Relaxed structures from a DFT study of interstitial H in amorphous In-Ga-Zn oxide (In:Ga:Zn = 1:3:2)

They can include metastable forms and reference structures, such as a clean host or a free molecule. Learned potentials proposed many of the starting structures, and made any amorphous part.

A periodic cell (Ga36HIn12O96Zn24, charge -1), relaxed in r2SCAN:
169
Lattice="12.9185 0 0 0 12.9185 0 0 0 12.9185" pbc="T T T"
O 2.445 2.271 0.034
O 10.733 11.918 0.223
Ga 10.368 4.837 0.353
O 2.105 5.183 0.367
Zn 4.802 8.792 0.475
O 6.649 3.127 0.65
Zn 6.457 1.286 0.69
Zn 7.527 6.386 0.731
O 4.728 10.901 0.678
O 7.123 12.331 0.681
Ga 11.055 1.729 0.913
O 1.373 7.913 0.972
O 11.514 8.101 1.082
O 11.38 3.527 1.225
O 0.6 10.814 1.21
In 2.671 11.306 1.168
O 5.495 5.596 1.391
O 8.627 9.826 1.388
Ga 12.101 11.923 1.445
In 9.02 12.041 1.396
O 12.556 0.78 1.496
O 9.146 5.521 1.49
Zn 1.452 1.584 1.658
O 9.663 1.131 1.943
Ga 5.759 11.954 1.938
Ga 5.619 3.912 2.008
Ga 12.874 7.321 2.034
Zn 10.343 9.135 2.189
O 2.575 0.135 2.301
O 4.634 8.377 2.323
In 2.239 4.771 2.414
O 7.278 7.37 2.371
O 5.937 0.804 2.595
O 0.999 3.139 2.721
O 3.953 3.361 2.691
O 0.097 5.635 2.705
Ga 12.26 3.94 2.821
Ga 5.377 6.791 2.793
Zn 7.242 9.205 2.809
O 11.381 10.807 2.847
O 2.581 10.201 2.957
Zn 8.957 6.482 3.164
Zn 2.777 8.192 3.151
O 6.007 10.7 3.227
O 3.226 6.259 3.416
Zn 0.593 10.268 3.386
O 8.679 11.702 3.439
O 6.679 3.661 3.512
O 0.509 8.328 3.516
Zn 9.97 1.734 3.826
O 9.923 8.087 3.777
Ga 6.687 1.828 3.952
O 11.005 3.453 4.08
Zn 4.215 10.279 4.121
Ga 2.411 12.678 4.103
Ga 10.312 11.539 4.207
Ga 3.718 2.632 4.388
O 5.912 6.339 4.495
O 11.078 0.213 4.579
O 0.782 11.883 4.568
Zn 7.278 11.19 4.665
O 2.353 1.449 4.835
O 8.276 1.628 4.771
O 8.786 5.351 4.773
O 3.933 12.018 4.827
O 7.45 9.164 4.935
Ga 6.993 4.899 4.961
O 3.885 8.638 5.027
Zn 12.845 7.381 5.07
O 5.291 1.912 5.201
Ga 9.244 8.757 5.337
Ga 10.432 4.692 5.389
Zn 3.231 5.735 5.351
O 3.056 3.854 5.583
Ga 12.575 12.902 5.616
O 11.744 5.935 5.723
O 9.968 10.473 5.666
In 5.757 8.066 5.871
O 1.52 6.63 6.072
O 6.722 12.253 6.109
Zn 4.752 0.109 6.185
O 12.579 8.859 6.412
Zn 8.001 0.839 6.511
O 12.742 1.535 6.504
O 6.262 4.293 6.506
In 1.837 2.411 6.703
O 4.206 6.671 6.794
In 2.718 8.16 6.809
O 9.556 7.905 6.926
O 10.31 3.857 7.032
O 2.291 10.223 7.009
Ga 5.443 2.761 7.129
Zn 0.266 5.469 7.074
O 9.742 0.351 7.153
O 6.933 6.939 7.158
O 3.887 1.613 7.321
Ga 0.517 10.18 7.349
O 12.439 11.779 7.283
O 5.493 9.652 7.377
Ga 6.405 11.229 7.641
In 10.123 11.313 7.615
In 10.857 1.99 7.658
O 6.834 1.7 7.849
O 0.806 3.825 7.815
In 11.447 7.957 7.918
In 5.502 5.758 8.108
O 4.845 12.218 8.134
Ga 8.293 7.462 8.205
O 8.075 11.087 8.363
O 4.866 3.843 8.63
Zn 10.526 5.041 8.596
O 12.206 6.226 8.633
In 3.84 10.354 8.63
O 1.65 1.39 8.705
O 10.631 9.656 8.738
Zn 0.198 0.085 8.754
Ga 3.402 0.602 8.844
O 2.99 8.433 8.953
O 8.969 5.991 9.116
O 0.268 9.41 9.116
O 12.014 1.587 9.359
O 9.306 2.197 9.435
Ga 0.394 2.963 9.397
Ga 7.568 1.651 9.537
O 2.612 11.889 9.465
O 7.789 8.357 9.752
O 5.439 6.836 9.926
O 11.525 4.028 9.96
O 10.287 11.803 10.011
Ga 1.595 8.494 10.111
Ga 11.686 10.271 10.129
Ga 8.484 11.542 10.105
Ga 4.883 3.152 10.296
O 5.257 10.214 10.332
O 7.313 0.038 10.418
O 3.911 1.568 10.366
H 10.902 7.431 10.428
Ga 6.056 8.523 10.4
O 12.809 11.857 10.463
O 6.694 2.868 10.69
Zn 12.662 5.569 10.668
Ga 10.404 2.818 10.761
O 1.12 3.947 10.765
Zn 8.376 6.675 10.799
Ga 1.636 11.46 10.947
O 1.13 6.993 11.055
Zn 11.237 12.772 11.382
O 4.151 4.265 11.528
O 1.806 9.735 11.516
O 7.936 10.685 11.606
Zn 5.047 6.042 11.706
O 11.706 9.421 11.742
In 5.981 11.671 11.738
O 7.063 5.617 11.913
O 11.002 1.614 12.005
O 9.328 3.82 12.012
Ga 2.394 3.867 12.041
Ga 3.407 0.993 12.09
Ga 7.478 3.84 12.072
Ga 10.978 7.673 12.055
O 3.875 7.454 12.324
O 6.427 8.497 12.322
O 2.32 12.446 12.313
O 11.562 5.886 12.366
O 9.105 7.661 12.362
O 5.061 0.472 12.553
Ga 2.183 6.904 12.596
Ga 8.13 9.188 12.621
Zn 0.331 9.327 12.897

A periodic cell (Ga36HIn12O96Zn24, charge -1), relaxed in HSE06:
169
Lattice="12.9185 0 0 0 12.9185 0 0 0 12.9185" pbc="T T T"
O 2.455 2.261 0.017
O 10.735 11.93 0.235
Ga 10.369 4.825 0.352
O 2.117 5.173 0.363
Zn 4.795 8.787 0.472
Zn 6.423 1.281 0.693
O 6.628 3.125 0.654
Zn 7.576 6.395 0.713
O 4.718 10.91 0.691
O 7.128 12.327 0.68
Ga 11.056 1.718 0.903
O 1.352 7.896 0.954
O 11.505 8.088 1.08
O 11.37 3.514 1.222
O 0.607 10.819 1.209
In 2.671 11.316 1.183
O 5.541 5.605 1.415
O 8.647 9.841 1.366
Ga 12.106 11.922 1.447
In 9.021 12.048 1.394
O 12.557 0.777 1.481
O 9.168 5.526 1.493
Zn 1.45 1.587 1.645
O 9.674 1.118 1.94
Ga 5.774 11.936 1.934
Ga 5.618 3.923 2.023
Ga 12.87 7.32 2.036
Zn 10.362 9.146 2.189
O 2.561 0.132 2.309
O 7.324 7.408 2.348
O 4.641 8.348 2.319
In 2.22 4.777 2.407
O 5.938 0.787 2.595
O 0.997 3.144 2.708
O 3.953 3.383 2.709
O 0.072 5.625 2.67
Ga 12.255 3.933 2.812
Ga 5.497 6.831 2.776
Zn 7.328 9.242 2.832
O 11.386 10.816 2.845
O 2.589 10.173 2.941
Zn 8.978 6.479 3.173
Zn 2.817 8.168 3.17
O 6.015 10.696 3.229
Zn 0.614 10.259 3.383
O 8.687 11.665 3.427
O 6.68 3.656 3.519
O 3.135 6.244 3.458
O 0.466 8.326 3.517
Zn 9.967 1.724 3.824
O 9.896 8.114 3.78
Ga 6.676 1.825 3.948
O 11.007 3.44 4.071
Zn 4.21 10.29 4.118
Ga 2.405 12.699 4.112
Ga 10.316 11.531 4.205
Ga 3.714 2.653 4.403
O 5.956 6.361 4.483
O 11.074 0.199 4.592
O 0.785 11.889 4.563
Zn 7.276 11.202 4.67
O 2.355 1.464 4.843
O 8.263 1.597 4.755
O 8.797 5.332 4.77
O 3.915 12.023 4.833
Ga 7.001 4.899 4.962
O 3.905 8.652 5.044
O 7.454 9.174 4.953
Zn 12.846 7.391 5.095
O 5.286 1.919 5.195
Ga 10.444 4.671 5.385
Zn 3.177 5.733 5.372
Ga 9.246 8.77 5.354
O 3.047 3.849 5.613
Ga 12.575 12.892 5.62
O 11.758 5.904 5.699
O 9.964 10.484 5.673
In 5.762 8.069 5.874
O 1.509 6.664 6.127
O 6.719 12.254 6.119
Zn 4.754 0.116 6.181
O 12.542 8.861 6.43
Zn 8.005 0.844 6.514
O 12.745 1.524 6.503
O 6.256 4.298 6.497
In 1.834 2.408 6.711
O 4.208 6.671 6.787
In 2.744 8.167 6.824
O 9.552 7.912 6.938
O 10.318 3.834 7.026
O 2.276 10.205 7.024
Ga 5.45 2.769 7.133
Zn 0.25 5.469 7.087
O 9.745 0.353 7.17
O 6.92 6.944 7.164
O 3.901 1.62 7.324
O 12.446 11.772 7.28
O 5.49 9.656 7.386
Ga 0.505 10.165 7.357
Ga 6.401 11.229 7.646
In 10.118 11.318 7.615
In 10.87 1.98 7.658
O 0.8 3.818 7.816
O 6.842 1.715 7.851
In 11.432 7.967 7.942
In 5.49 5.767 8.103
O 4.839 12.215 8.132
Ga 8.286 7.453 8.203
O 8.074 11.099 8.363
O 4.89 3.855 8.633
Zn 10.507 5.024 8.592
O 12.169 6.228 8.629
In 3.84 10.361 8.632
Zn 0.207 0.082 8.749
O 1.661 1.381 8.683
O 10.644 9.678 8.734
Ga 3.408 0.602 8.836
O 2.996 8.449 8.958
O 8.958 5.987 9.11
O 0.265 9.398 9.12
O 12.025 1.585 9.344
O 9.303 2.2 9.443
Ga 0.384 2.968 9.396
Ga 7.568 1.658 9.541
O 2.622 11.89 9.473
O 7.783 8.354 9.742
O 5.443 6.848 9.913
O 11.515 4.016 9.959
O 10.287 11.797 10.022
Ga 1.597 8.49 10.108
Ga 11.69 10.272 10.135
Ga 8.486 11.552 10.102
Ga 4.881 3.151 10.29
O 5.261 10.223 10.331
O 7.316 0.042 10.411
O 3.907 1.572 10.357
H 10.885 7.445 10.427
Ga 6.058 8.534 10.395
O 12.816 11.852 10.461
O 6.687 2.864 10.697
Zn 12.648 5.569 10.665
Ga 10.389 2.823 10.768
O 1.111 3.934 10.768
Zn 8.368 6.679 10.791
Ga 1.641 11.456 10.947
O 1.143 6.982 11.041
Zn 11.24 12.769 11.385
O 4.139 4.268 11.506
O 1.8 9.732 11.505
O 7.924 10.685 11.59
Zn 5.04 6.047 11.681
O 11.709 9.415 11.741
In 5.988 11.673 11.729
O 7.062 5.612 11.91
O 10.995 1.615 11.998
O 9.313 3.81 12.025
Ga 2.392 3.86 12.034
Ga 3.408 0.981 12.074
Ga 7.462 3.837 12.081
Ga 10.966 7.676 12.067
O 11.534 5.883 12.346
O 3.867 7.444 12.328
O 6.423 8.513 12.314
O 2.329 12.433 12.313
O 9.091 7.669 12.36
O 5.064 0.459 12.522
Ga 2.178 6.893 12.591
Ga 8.123 9.199 12.613
Zn 0.339 9.329 12.895

A periodic cell (Ga36HIn12O96Zn24, charge -1), relaxed in r2SCAN:
169
Lattice="12.9185 0 0 0 12.9185 0 0 0 12.9185" pbc="T T T"
O 2.409 2.219 0.036
O 10.684 11.844 0.204
Ga 10.287 4.812 0.331
O 2.052 5.151 0.377
Zn 4.774 8.825 0.503
O 6.673 3.138 0.648
Zn 6.441 1.304 0.671
O 4.696 10.918 0.677
O 7.076 12.358 0.689
Zn 7.416 6.303 0.816
Ga 11.039 1.747 0.87
O 1.272 7.918 0.948
O 11.376 3.557 1.175
O 0.548 10.789 1.17
In 2.629 11.294 1.152
O 11.389 8.124 1.284
O 12.521 0.766 1.447
O 5.469 5.572 1.388
O 8.506 9.816 1.415
Ga 12.054 11.908 1.426
In 8.971 12.032 1.38
O 9.143 5.58 1.476
Zn 1.406 1.579 1.665
O 9.654 1.141 1.903
Ga 5.699 12.002 1.938
Ga 5.602 3.882 2.001
Ga 12.859 7.379 2.106
O 2.53 0.124 2.291
Zn 10.18 9.215 2.328
In 2.2 4.77 2.433
O 7.255 7.314 2.428
O 4.77 8.439 2.381
O 5.886 0.861 2.585
O 0.943 3.147 2.706
O 3.923 3.365 2.671
O 0.082 5.656 2.673
Ga 12.217 3.974 2.808
Ga 5.266 6.735 2.813
Zn 6.9 9.144 2.795
O 11.322 10.852 2.86
O 2.564 10.209 2.954
Zn 8.932 6.509 3.194
O 3.279 6.3 3.287
Zn 2.78 8.237 3.3
O 5.901 10.796 3.267
Zn 0.572 10.322 3.385
O 8.635 11.777 3.427
O 6.65 3.667 3.518
O 0.501 8.401 3.535
Zn 9.938 1.757 3.792
O 9.905 8.084 3.854
Ga 6.673 1.834 3.959
O 10.952 3.486 4.051
Ga 2.357 12.714 4.104
Zn 4.147 10.319 4.228
Ga 10.258 11.611 4.218
Ga 3.713 2.639 4.374
O 5.788 6.294 4.53
O 11.046 0.268 4.603
Zn 7.251 11.193 4.646
O 0.727 11.928 4.557
O 2.309 1.497 4.801
O 8.264 1.643 4.776
O 8.748 5.354 4.783
O 7.328 9.174 4.892
O 3.83 12.047 4.904
Ga 6.954 4.911 4.976
Zn 12.777 7.462 5.066
O 3.813 8.632 5.057
O 5.27 1.916 5.204
Zn 3.328 5.772 5.27
Ga 9.117 8.803 5.334
Ga 10.402 4.708 5.399
O 3.04 3.895 5.522
O 9.859 10.525 5.643
Ga 12.534 0.003 5.653
O 11.756 5.924 5.676
O 1.555 6.62 5.735
In 5.665 8.084 5.904
O 6.703 12.267 6.103
Zn 4.746 0.135 6.194
Zn 8.008 0.814 6.509
O 12.712 1.582 6.507
O 6.245 4.287 6.525
O 12.473 8.79 6.488
In 1.802 2.474 6.657
O 4.146 6.638 6.847
Zn 0.363 5.566 6.929
O 9.402 8.004 6.922
In 2.563 8 6.971
O 2.203 10.088 6.994
Ga 5.428 2.761 7.144
O 10.305 3.926 7.066
O 9.733 0.325 7.199
O 6.855 6.949 7.155
O 3.831 1.655 7.309
O 12.42 11.797 7.296
O 5.464 9.703 7.352
Ga 0.428 10.131 7.373
In 10.801 2.024 7.625
In 10.107 11.247 7.625
Ga 6.385 11.256 7.648
O 6.822 1.694 7.842
O 0.824 3.942 7.792
In 11.331 7.677 7.903
In 5.488 5.748 8.138
O 4.814 12.261 8.127
Ga 8.207 7.495 8.21
O 8.053 11.088 8.367
O 1.172 6.841 8.453
In 3.775 10.404 8.548
Zn 10.495 5.246 8.584
O 1.585 1.466 8.697
O 4.838 3.835 8.651
O 10.696 9.572 8.694
Zn 0.146 0.11 8.813
Ga 3.343 0.642 8.822
H 1.725 6.149 8.845
O 8.791 5.976 9.142
O 3.151 8.504 9.06
O 0.361 9.553 9.181
Ga 0.436 3.001 9.336
O 11.971 1.711 9.364
O 9.304 2.257 9.399
O 2.5 11.939 9.366
Ga 7.582 1.661 9.521
O 7.686 8.408 9.74
O 11.541 4.213 9.937
O 5.423 6.812 9.975
Ga 1.574 8.339 9.979
O 10.271 11.725 10.027
Ga 11.694 10.213 10.095
Ga 8.456 11.525 10.11
Ga 4.871 3.131 10.31
O 5.227 10.285 10.311
O 7.33 0.06 10.417
O 3.86 1.572 10.361
Ga 5.943 8.562 10.377
O 12.766 11.847 10.518
Ga 10.486 2.843 10.67
O 6.684 2.859 10.682
O 1.128 3.897 10.795
Zn 8.199 6.708 10.792
Ga 1.62 11.365 10.87
Zn 12.75 5.433 10.967
O 1.116 6.929 11.128
Zn 11.181 12.743 11.395
O 1.821 9.652 11.457
O 4.151 4.245 11.556
O 11.742 9.139 11.617
O 7.905 10.721 11.639
In 5.95 11.697 11.728
Zn 5.03 6.038 11.755
O 10.995 1.62 11.96
Ga 7.486 3.826 12.043
O 9.335 3.8 11.968
O 7.041 5.603 11.962
Ga 3.359 0.945 12.069
Ga 2.416 3.827 12.081
O 9.097 7.753 12.229
O 2.326 12.362 12.245
O 11.406 5.97 12.311
O 6.367 8.502 12.305
O 3.866 7.421 12.439
O 5.034 0.497 12.54
Ga 10.902 7.733 12.456
Ga 8.047 9.206 12.632
Ga 2.168 6.895 12.651
Zn 0.396 9.337 12.784

A periodic cell (Ga36HIn12O96Zn24, charge -1), relaxed in HSE06:
169
Lattice="12.9185 0 0 0 12.9185 0 0 0 12.9185" pbc="T T T"
O 2.425 2.214 0.02
O 10.682 11.857 0.219
Ga 10.28 4.812 0.333
O 2.067 5.145 0.373
Zn 4.772 8.817 0.501
O 6.655 3.133 0.648
Zn 6.416 1.297 0.669
O 4.685 10.928 0.689
O 7.082 12.352 0.687
Zn 7.405 6.286 0.826
Ga 11.038 1.747 0.864
O 1.261 7.908 0.934
O 11.363 3.557 1.179
O 0.553 10.801 1.164
In 2.628 11.313 1.164
O 11.39 8.116 1.282
O 12.519 0.768 1.434
O 5.481 5.566 1.416
O 8.513 9.822 1.402
Ga 12.057 11.912 1.429
In 8.971 12.038 1.383
O 9.14 5.585 1.473
Zn 1.404 1.584 1.65
O 9.663 1.135 1.899
Ga 5.712 11.988 1.931
Ga 5.6 3.877 2.013
Ga 12.861 7.377 2.103
O 2.516 0.127 2.301
Zn 10.188 9.217 2.323
In 2.203 4.773 2.422
O 7.25 7.32 2.428
O 4.759 8.424 2.378
O 5.891 0.845 2.581
O 0.95 3.158 2.692
O 3.924 3.368 2.686
O 0.084 5.652 2.653
Ga 12.222 3.974 2.801
Ga 5.277 6.737 2.826
Zn 6.922 9.145 2.808
O 2.566 10.206 2.945
O 11.331 10.857 2.859
Zn 8.923 6.509 3.199
O 3.276 6.282 3.299
Zn 2.806 8.233 3.308
O 5.909 10.793 3.264
Zn 0.584 10.316 3.384
O 8.65 11.758 3.418
O 6.649 3.659 3.524
O 0.494 8.393 3.531
Zn 9.938 1.752 3.791
O 9.876 8.101 3.852
Ga 6.665 1.829 3.957
O 10.962 3.483 4.044
Ga 2.35 12.727 4.112
Zn 4.144 10.329 4.221
Ga 10.266 11.606 4.215
Ga 3.709 2.647 4.388
O 5.811 6.303 4.535
O 11.047 0.257 4.612
Zn 7.256 11.2 4.643
O 0.728 11.933 4.558
O 2.31 1.504 4.814
O 8.255 1.62 4.762
O 8.755 5.336 4.781
O 7.324 9.181 4.905
O 3.817 12.051 4.908
Ga 6.958 4.908 4.978
Zn 12.786 7.462 5.079
O 3.832 8.64 5.063
O 5.266 1.916 5.199
Zn 3.307 5.77 5.282
Ga 9.111 8.815 5.34
Ga 10.413 4.697 5.396
O 3.031 3.891 5.537
O 9.854 10.535 5.645
Ga 12.535 0 5.658
O 11.771 5.901 5.661
O 1.558 6.638 5.761
In 5.666 8.087 5.911
O 6.705 12.264 6.108
Zn 4.748 0.137 6.19
Zn 8.012 0.817 6.51
O 12.717 1.572 6.515
O 6.24 4.287 6.52
O 12.457 8.797 6.487
In 1.802 2.471 6.664
O 4.147 6.644 6.847
Zn 0.362 5.571 6.946
O 9.387 8.016 6.926
In 2.573 7.999 6.99
O 2.194 10.069 7.01
O 10.31 3.908 7.058
O 9.742 0.333 7.209
Ga 5.436 2.764 7.15
O 6.843 6.954 7.164
O 3.843 1.662 7.313
O 12.427 11.793 7.292
O 5.463 9.705 7.362
Ga 0.419 10.122 7.377
In 10.812 2.023 7.634
Ga 6.383 11.256 7.648
In 10.1 11.256 7.62
O 6.83 1.703 7.847
O 0.827 3.933 7.795
In 11.315 7.698 7.901
In 5.479 5.754 8.131
O 4.809 12.255 8.121
Ga 8.201 7.487 8.211
O 8.053 11.105 8.367
O 1.187 6.842 8.461
In 3.776 10.405 8.547
Zn 10.486 5.24 8.578
O 1.596 1.461 8.688
O 4.862 3.844 8.653
O 10.706 9.599 8.679
Zn 0.151 0.111 8.806
Ga 3.35 0.639 8.817
H 1.733 6.153 8.857
O 8.788 5.98 9.143
O 3.146 8.518 9.066
O 0.351 9.544 9.18
Ga 0.443 2.994 9.335
O 11.982 1.712 9.354
O 9.306 2.254 9.409
O 2.515 11.938 9.375
Ga 7.585 1.664 9.525
O 7.684 8.407 9.734
O 11.527 4.209 9.941
O 5.426 6.827 9.957
Ga 1.568 8.34 9.979
O 10.271 11.717 10.044
Ga 11.694 10.215 10.096
Ga 8.46 11.532 10.109
Ga 4.872 3.13 10.304
O 5.231 10.291 10.313
O 7.337 0.063 10.414
O 3.861 1.573 10.352
Ga 5.95 8.573 10.373
O 12.771 11.846 10.513
O 6.68 2.854 10.688
Ga 10.473 2.853 10.679
O 1.116 3.886 10.801
Zn 8.19 6.712 10.793
Ga 1.622 11.367 10.87
Zn 12.74 5.431 10.967
O 1.119 6.925 11.124
O 1.808 9.654 11.446
Zn 11.185 12.742 11.401
O 4.138 4.247 11.53
O 11.737 9.139 11.615
O 7.893 10.718 11.624
Zn 5.019 6.043 11.721
In 5.959 11.694 11.719
O 10.99 1.626 11.956
Ga 7.473 3.825 12.05
O 9.32 3.796 11.981
O 7.032 5.598 11.962
Ga 3.365 0.935 12.055
Ga 2.414 3.823 12.073
O 9.099 7.768 12.218
O 2.333 12.357 12.246
O 11.388 5.97 12.307
O 6.366 8.514 12.299
O 3.861 7.411 12.44
O 5.04 0.483 12.509
Ga 10.899 7.735 12.456
Ga 2.165 6.889 12.646
Ga 8.047 9.212 12.626
Zn 0.397 9.34 12.782

A periodic cell (Ga36HIn12O96Zn24, charge -1), relaxed in r2SCAN:
169
Lattice="12.9185 0 0 0 12.9185 0 0 0 12.9185" pbc="T T T"
O 2.559 2.192 0.119
Ga 10.352 4.831 0.3
Zn 4.704 8.689 0.327
O 10.711 11.816 0.257
O 2.133 5.119 0.376
O 4.382 10.593 0.431
O 7.085 12.38 0.572
O 6.619 3.05 0.776
Zn 7.489 6.419 0.761
O 1.31 7.841 0.815
Ga 11.038 1.735 0.907
O 4.652 0.426 0.978
O 0.528 10.742 1.028
Zn 6.466 1.23 1.214
O 11.391 3.553 1.175
O 11.439 8.115 1.177
In 2.542 11.275 1.232
O 8.635 9.847 1.251
Ga 5.518 11.7 1.346
In 8.951 12.109 1.349
O 12.527 0.773 1.445
O 5.558 5.611 1.433
O 9.216 5.68 1.421
Ga 12.125 11.9 1.443
Zn 1.433 1.577 1.646
O 9.693 1.16 2.01
Ga 12.904 7.358 2.008
Ga 5.669 3.955 2.131
O 4.542 8.316 2.217
Zn 10.32 9.291 2.216
O 7.316 7.513 2.336
O 2.207 0.018 2.432
In 2.264 4.751 2.425
O 0.988 3.151 2.71
O 0.06 5.675 2.692
O 4.017 3.378 2.813
Ga 12.265 3.978 2.782
Ga 5.508 6.905 2.757
Zn 7.337 9.411 2.849
O 5.906 10.832 2.939
O 11.492 10.844 2.926
O 2.499 10.2 3.043
O 6.664 0.818 3.087
Zn 8.99 6.583 3.143
Zn 2.808 8.191 3.21
O 8.719 11.537 3.357
O 3.101 6.24 3.502
O 0.555 8.317 3.481
O 6.763 3.863 3.631
Zn 0.562 10.263 3.594
O 9.932 8.187 3.745
Zn 10.028 1.804 3.884
Zn 4.246 10.344 4.046
O 11.045 3.562 4.089
Zn 6.95 12.067 4.088
Ga 10.311 11.565 4.22
Ga 2.386 12.669 4.22
Ga 6.919 2.143 4.271
Ga 3.77 2.637 4.497
O 5.902 6.403 4.466
O 11.054 0.237 4.67
O 8.848 5.487 4.795
O 7.388 9.164 4.84
O 0.798 11.842 4.803
O 3.992 12.07 4.836
O 2.394 1.463 4.929
Zn 0.059 7.305 4.998
O 3.9 8.682 4.966
O 8.521 1.977 5.099
Ga 7.053 5.106 5.107
O 5.349 1.972 5.338
Ga 9.149 8.871 5.252
Ga 10.472 4.786 5.412
Zn 3.241 5.692 5.378
O 10.04 10.48 5.672
Ga 12.547 12.91 5.723
O 3.151 3.828 5.753
In 5.786 8.101 5.802
O 11.736 6.091 5.853
O 6.839 12.309 5.994
O 1.533 6.586 6.134
Zn 4.774 0.092 6.279
O 12.736 8.934 6.263
Zn 8.082 0.824 6.597
O 12.759 1.559 6.575
O 6.286 4.297 6.551
In 2.743 8.174 6.731
In 1.868 2.403 6.805
O 4.245 6.689 6.76
O 9.525 7.921 6.782
O 10.421 3.942 7.048
O 6.975 6.799 7.001
O 2.376 10.253 6.955
Ga 5.436 2.752 7.176
Zn 0.299 5.496 7.211
O 9.775 0.321 7.341
O 5.574 9.627 7.253
Ga 0.603 10.232 7.301
Ga 6.521 11.182 7.442
O 12.453 11.789 7.378
O 3.875 1.542 7.458
In 11.479 7.907 7.559
In 10.186 11.248 7.627
In 10.874 2.033 7.655
O 6.861 1.738 7.861
O 0.818 3.832 7.898
Ga 8.331 7.341 8.027
In 5.495 5.71 8.054
O 5.033 12.151 8.118
O 8.12 10.967 8.377
In 3.91 10.345 8.513
O 4.849 3.807 8.675
Zn 10.58 5.032 8.663
O 12.152 6.337 8.696
O 10.7 9.507 8.653
O 3.061 8.365 8.845
Zn 0.183 0.076 8.889
O 1.635 1.425 8.873
Ga 3.388 0.644 9.029
O 0.378 9.421 9.025
H 7.896 9.448 9.073
O 9.054 6.097 9.151
O 9.369 2.474 9.335
O 11.982 1.609 9.424
O 7.682 8.524 9.358
O 2.655 11.883 9.41
Ga 7.688 1.792 9.486
Ga 0.434 2.939 9.482
O 5.829 6.64 9.932
O 11.595 4.056 10.035
Ga 1.674 8.447 10.004
Ga 11.784 10.149 10.02
O 10.408 11.657 10.015
Ga 8.59 11.624 10.102
O 5.168 10.001 10.171
Ga 4.932 3.108 10.345
O 7.623 0.204 10.363
Ga 5.996 8.43 10.36
O 12.877 11.756 10.524
O 4.033 1.496 10.588
Ga 10.499 2.755 10.745
O 6.749 2.881 10.717
Zn 12.747 5.569 10.655
Zn 8.242 6.447 10.798
O 1.16 3.902 10.856
O 1.211 6.929 10.944
Ga 1.763 11.438 10.953
In 5.801 11.869 11.213
O 1.889 9.673 11.404
O 7.793 10.623 11.375
Zn 11.306 12.641 11.449
O 11.809 9.067 11.512
O 4.196 4.219 11.569
Zn 5.136 5.927 11.731
O 10.93 1.502 12.006
O 9.351 3.736 12.04
O 7.112 5.48 12.028
O 9.107 7.772 12.02
Ga 2.463 3.745 12.1
Ga 7.502 3.686 12.205
O 11.417 5.957 12.187
O 3.893 7.317 12.163
O 6.454 8.336 12.241
O 2.317 12.443 12.348
Ga 3.643 0.815 12.386
Ga 10.903 7.708 12.358
Ga 2.203 6.799 12.517
Ga 8.066 9.239 12.511
Zn 0.425 9.29 12.707
